Relaxed surfaces of ScHf2VGe4Se12 (C2)

Miller indices refer to the conventional cell with roughly a = 8.0 Å, b = 23.3 Å, c = 6.6 Å, beta = 127.8°. A slab's termination, or an adsorbate's site, needn't be the most stable one. Unless it was free, the lattice is the bulk crystal's, which may come from another functional.

A (110) slab with O added as an adsorbate (16 Ge, 8 Hf, 1 O, 4 Sc, 48 Se and 4 V atoms, net moment 1.5 μB), relaxed in r2SCAN with the first 58 atoms held:
81
Lattice="12.8336 0 0 4.2546 12.7048 0 0 0 27.6103" pbc="T T F"
Se 9.616 2.838 6.235
Se 11.743 9.19 6.235
Se 12.995 1.609 7.302
Ge 8.067 4.281 7.263
Se 15.122 7.962 7.302
Ge 10.195 10.633 7.263
Se 3.028 4.127 7.781
Se 5.155 10.479 7.781
Se 3.619 0.381 8.31
Sc 11.02 3.281 8.313
Se 5.746 6.734 8.31
Sc 13.147 9.633 8.313
Ge 14.369 5.984 8.699
Ge 16.496 12.337 8.699
Se 6.524 2.933 8.947
Se 8.652 9.285 8.947
Se 9.355 5.216 9.154
Se 11.482 11.569 9.154
Hf 1.86 2.144 9.259
Hf 3.987 8.497 9.259
Hf 4.655 4.74 9.764
Hf 6.782 11.093 9.764
Se 9.805 1.678 9.947
Se 11.932 8.031 9.947
Ge 5.157 1.04 10.22
Se 12.889 3.919 10.208
Ge 7.284 7.392 10.22
Se 15.016 10.272 10.208
Se 0.791 0.161 10.738
Se 2.919 6.513 10.738
V 8.224 3.545 10.804
V 10.351 9.898 10.804
Se 3.552 2.766 11.225
Se 5.68 9.119 11.225
Ge 11.245 2.534 11.684
Se 6.475 5.3 11.689
Ge 13.372 8.886 11.684
Se 8.603 11.653 11.689
Se 7.245 1.823 12.497
Se 9.372 8.176 12.497
Se 9.912 4.318 12.613
Se 12.04 10.67 12.613
Se 10.854 0.728 13.525
Se 12.981 7.081 13.525
Ge 5.896 3.559 13.555
Ge 8.024 9.912 13.555
Se 13.709 3.284 14.041
Se 15.836 9.637 14.041
Sc 8.959 2.534 14.447
Sc 11.086 8.886 14.447
Se 3.633 5.895 14.543
Se 5.761 12.248 14.543
Ge 12.127 5.005 15.06
Ge 14.255 11.357 15.06
Se 4.402 2.125 15.154
Se 6.529 8.477 15.154
Se 7.257 4.388 15.402
Se 9.385 10.741 15.402
Hf 12.62 1.368 15.546
Hf 14.755 7.73 15.576
Hf 2.596 3.959 16.065
Se 9.726 7.165 16.086
Hf 4.737 10.296 16.09
Se 7.657 0.845 16.258
Se 10.775 3.126 16.427
Ge 2.95 0.146 16.501
Ge 5.122 6.323 16.529
Se 12.845 9.413 16.483
V 8.354 9.101 16.837
Se 13.642 5.689 16.989
Se 15.764 12.048 16.98
V 6.027 2.431 17.244
Se 1.437 1.926 17.505
Se 3.604 8.274 17.492
Ge 11.123 7.971 17.927
Se 6.556 10.817 17.893
Ge 9.059 1.81 18.021
Se 4.319 4.409 17.962
O 5.155 1.415 18.077
Se 7.508 3.396 18.853
Se 9.448 9.414 18.892

A (110) slab (16 Ge, 8 Hf, 4 Sc, 48 Se and 4 V atoms), relaxed in r2SCAN with the first 58 atoms held:
80
Lattice="12.8336 0 0 4.2546 12.7048 0 0 0 27.6103" pbc="T T F"
Se 9.616 2.838 6.235
Se 11.743 9.19 6.235
Se 12.995 1.609 7.302
Ge 8.067 4.281 7.263
Se 15.122 7.962 7.302
Ge 10.195 10.633 7.263
Se 3.028 4.127 7.781
Se 5.155 10.479 7.781
Se 3.619 0.381 8.31
Sc 11.02 3.281 8.313
Se 5.746 6.734 8.31
Sc 13.147 9.633 8.313
Ge 14.369 5.984 8.699
Ge 16.496 12.337 8.699
Se 6.524 2.933 8.947
Se 8.652 9.285 8.947
Se 9.355 5.216 9.154
Se 11.482 11.569 9.154
Hf 1.86 2.144 9.259
Hf 3.987 8.497 9.259
Hf 4.655 4.74 9.764
Hf 6.782 11.093 9.764
Se 9.805 1.678 9.947
Se 11.932 8.031 9.947
Ge 5.157 1.04 10.22
Se 12.889 3.919 10.208
Ge 7.284 7.392 10.22
Se 15.016 10.272 10.208
Se 0.791 0.161 10.738
Se 2.919 6.513 10.738
V 8.224 3.545 10.804
V 10.351 9.898 10.804
Se 3.552 2.766 11.225
Se 5.68 9.119 11.225
Ge 11.245 2.534 11.684
Se 6.475 5.3 11.689
Ge 13.372 8.886 11.684
Se 8.603 11.653 11.689
Se 7.245 1.823 12.497
Se 9.372 8.176 12.497
Se 9.912 4.318 12.613
Se 12.04 10.67 12.613
Se 10.854 0.728 13.525
Se 12.981 7.081 13.525
Ge 5.896 3.559 13.555
Ge 8.024 9.912 13.555
Se 13.709 3.284 14.041
Se 15.836 9.637 14.041
Sc 8.959 2.534 14.447
Sc 11.086 8.886 14.447
Se 3.633 5.895 14.543
Se 5.761 12.248 14.543
Ge 12.127 5.005 15.06
Ge 14.255 11.357 15.06
Se 4.402 2.125 15.154
Se 6.529 8.477 15.154
Se 7.257 4.388 15.402
Se 9.385 10.741 15.402
Hf 12.612 1.371 15.557
Hf 14.737 7.724 15.556
Se 7.614 0.813 16.093
Hf 2.601 3.948 16.076
Se 9.737 7.165 16.09
Hf 4.727 10.299 16.076
Se 10.715 3.067 16.478
Se 12.841 9.418 16.482
Ge 2.918 0.051 16.564
Ge 5.046 6.399 16.565
V 6.217 2.74 16.844
V 8.347 9.093 16.845
Se 13.636 5.687 16.984
Se 15.762 12.038 16.984
Se 1.421 1.93 17.508
Se 3.549 8.282 17.508
Ge 9.005 1.624 17.937
Se 4.35 4.378 17.943
Ge 11.134 7.972 17.934
Se 6.479 10.735 17.939
Se 7.325 3.074 18.893
Se 9.455 9.421 18.893

A (110) slab with OH added as an adsorbate (16 Ge, 1 H, 8 Hf, 1 O, 4 Sc, 48 Se and 4 V atoms, net moment 0.9 μB), relaxed in r2SCAN with the first 60 atoms held:
82
Lattice="12.8336 0 0 4.2546 12.7048 0 0 0 27.6103" pbc="T T F"
Se 7.333 3.069 6.223
Se 9.461 9.422 6.223
Ge 9.012 1.619 7.192
Se 4.349 4.376 7.174
Ge 11.139 7.972 7.192
Se 6.476 10.729 7.174
Se 1.398 1.92 7.62
Se 3.526 8.272 7.62
Se 13.635 5.677 8.124
Se 15.762 12.029 8.124
V 6.22 2.746 8.263
V 8.348 9.098 8.263
Ge 2.91 0.058 8.538
Ge 5.037 6.41 8.538
Se 10.714 3.047 8.64
Se 12.841 9.4 8.64
Se 7.603 0.813 9.024
Hf 2.589 3.924 9.033
Se 9.73 7.165 9.024
Hf 4.716 10.277 9.033
Hf 12.596 1.316 9.603
Hf 14.723 7.668 9.603
Se 7.257 4.388 9.709
Se 9.385 10.741 9.709
Se 4.402 2.125 9.956
Ge 12.127 5.005 10.05
Se 6.529 8.477 9.956
Ge 14.255 11.357 10.05
Se 3.633 5.895 10.567
Se 5.761 12.248 10.567
Sc 8.959 2.534 10.663
Sc 11.086 8.886 10.663
Se 13.709 3.284 11.069
Se 15.836 9.637 11.069
Se 10.854 0.728 11.586
Ge 5.896 3.559 11.555
Se 12.981 7.081 11.586
Ge 8.024 9.912 11.555
Se 9.912 4.318 12.497
Se 12.04 10.67 12.497
Se 7.245 1.823 12.613
Se 9.372 8.176 12.613
Ge 11.245 2.534 13.426
Se 6.475 5.3 13.422
Ge 13.372 8.886 13.426
Se 8.603 11.653 13.422
Se 3.552 2.766 13.886
Se 5.68 9.119 13.886
V 8.224 3.545 14.307
V 10.351 9.898 14.307
Se 0.791 0.161 14.372
Se 2.919 6.513 14.372
Ge 5.157 1.04 14.89
Se 12.889 3.919 14.902
Ge 7.284 7.392 14.89
Se 15.016 10.272 14.902
Se 9.805 1.678 15.163
Se 11.932 8.031 15.163
Hf 4.655 4.74 15.346
Hf 6.782 11.093 15.346
Hf 1.85 2.131 15.899
Hf 3.964 8.477 15.899
Se 11.524 11.563 15.942
Se 9.369 5.222 16.149
Se 8.661 9.299 16.171
Se 6.551 3.008 16.274
Ge 14.357 5.984 16.41
Ge 16.49 12.298 16.4
Se 3.609 0.376 16.813
Sc 11.097 3.199 16.801
Se 5.745 6.734 16.793
Sc 13.154 9.626 16.8
Se 3.023 4.129 17.33
Se 5.153 10.474 17.339
Se 13.003 1.59 17.845
Ge 8.159 4.056 17.81
Se 15.115 7.957 17.835
Ge 10.214 10.654 17.83
Se 9.569 2.558 18.829
Se 11.749 9.211 18.883
O 7.308 5.061 18.991
H 7.513 4.74 19.878

A (110) slab with OH added as an adsorbate (16 Ge, 1 H, 8 Hf, 1 O, 4 Sc, 48 Se and 4 V atoms, net moment 0.5 μB), relaxed in r2SCAN with the first 60 atoms held:
82
Lattice="12.8336 0 0 4.2546 12.7048 0 0 0 27.6103" pbc="T T F"
Se 7.333 3.069 6.223
Se 9.461 9.422 6.223
Ge 9.012 1.619 7.192
Se 4.349 4.376 7.174
Ge 11.139 7.972 7.192
Se 6.476 10.729 7.174
Se 1.398 1.92 7.62
Se 3.526 8.272 7.62
Se 13.635 5.677 8.124
Se 15.762 12.029 8.124
V 6.22 2.746 8.263
V 8.348 9.098 8.263
Ge 2.91 0.058 8.538
Ge 5.037 6.41 8.538
Se 10.714 3.047 8.64
Se 12.841 9.4 8.64
Se 7.603 0.813 9.024
Hf 2.589 3.924 9.033
Se 9.73 7.165 9.024
Hf 4.716 10.277 9.033
Hf 12.596 1.316 9.603
Hf 14.723 7.668 9.603
Se 7.257 4.388 9.709
Se 9.385 10.741 9.709
Se 4.402 2.125 9.956
Ge 12.127 5.005 10.05
Se 6.529 8.477 9.956
Ge 14.255 11.357 10.05
Se 3.633 5.895 10.567
Se 5.761 12.248 10.567
Sc 8.959 2.534 10.663
Sc 11.086 8.886 10.663
Se 13.709 3.284 11.069
Se 15.836 9.637 11.069
Se 10.854 0.728 11.586
Ge 5.896 3.559 11.555
Se 12.981 7.081 11.586
Ge 8.024 9.912 11.555
Se 9.912 4.318 12.497
Se 12.04 10.67 12.497
Se 7.245 1.823 12.613
Se 9.372 8.176 12.613
Ge 11.245 2.534 13.426
Se 6.475 5.3 13.422
Ge 13.372 8.886 13.426
Se 8.603 11.653 13.422
Se 3.552 2.766 13.886
Se 5.68 9.119 13.886
V 8.224 3.545 14.307
V 10.351 9.898 14.307
Se 0.791 0.161 14.372
Se 2.919 6.513 14.372
Ge 5.157 1.04 14.89
Se 12.889 3.919 14.902
Ge 7.284 7.392 14.89
Se 15.016 10.272 14.902
Se 9.805 1.678 15.163
Se 11.932 8.031 15.163
Hf 4.655 4.74 15.346
Hf 6.782 11.093 15.346
Hf 1.786 2.041 15.84
Se 9.386 5.209 15.944
Hf 3.969 8.438 15.913
Se 11.486 11.585 15.903
Se 6.524 2.946 16.174
Se 8.655 9.294 16.206
Ge 14.344 5.946 16.379
Ge 16.187 12.019 16.563
Se 3.611 0.374 16.819
Sc 11.005 3.259 16.8
Se 5.749 6.715 16.82
Sc 13.33 9.885 16.992
Se 2.968 4.084 17.306
Se 5.115 10.426 17.362
Se 12.789 1.381 17.741
O 14.63 11.402 17.703
Ge 8.07 4.304 17.833
Se 15.082 7.882 17.818
Ge 10.219 10.66 17.759
H 14.51 11.85 18.55
Se 9.6 2.855 18.888
Se 11.721 9.323 18.94
